Relaxed structures: Im-3m Fe(110) on Pmc21 ScAlN2(110) [wurtzite (10-10)]

6 cells of Fe(110) on 1 of ScAlN2(110), with [1-1-1] along [001]; the film is strained by −0.2% and −3.0% in the plane and +1.8% along its normal. The learned potential PET-MAD placed the film on the substrate, for up to three pairs of terminations. DFT then relaxed up to 6 Å on each side of the interface, with the rest of the substrate held and the rest of the film rigid, and the same atoms of each slab alone.

The strained slab of Im-3m Fe(110) alone (Fe36), relaxed in r2SCAN+rVV10:
36
Lattice="4.9339 0 0 0 6.7844 0 0 0 24" pbc="T T F"
Fe 0.475 1.996 6.88
Fe 2.942 1.996 6.88
Fe 2.12 4.258 6.88
Fe 4.587 4.258 6.88
Fe 1.298 6.519 6.88
Fe 3.765 6.519 6.88
Fe 2.12 0.866 8.916
Fe 4.587 0.866 8.916
Fe 1.298 3.127 8.916
Fe 3.765 3.127 8.916
Fe 0.475 5.388 8.916
Fe 2.942 5.388 8.916
Fe 0.475 1.996 10.968
Fe 2.942 1.996 10.968
Fe 2.12 4.258 10.968
Fe 4.587 4.258 10.968
Fe 1.298 6.519 10.968
Fe 3.765 6.519 10.968
Fe 2.12 0.866 13.027
Fe 4.587 0.866 13.027
Fe 1.298 3.127 13.027
Fe 3.765 3.127 13.027
Fe 0.475 5.388 13.027
Fe 2.942 5.388 13.027
Fe 0.475 1.996 15.082
Fe 2.942 1.996 15.082
Fe 2.12 4.258 15.082
Fe 4.587 4.258 15.082
Fe 1.298 6.519 15.082
Fe 3.765 6.519 15.082
Fe 2.12 0.866 17.136
Fe 4.587 0.866 17.136
Fe 1.298 3.127 17.136
Fe 3.765 3.127 17.136
Fe 0.475 5.388 17.136
Fe 2.942 5.388 17.136
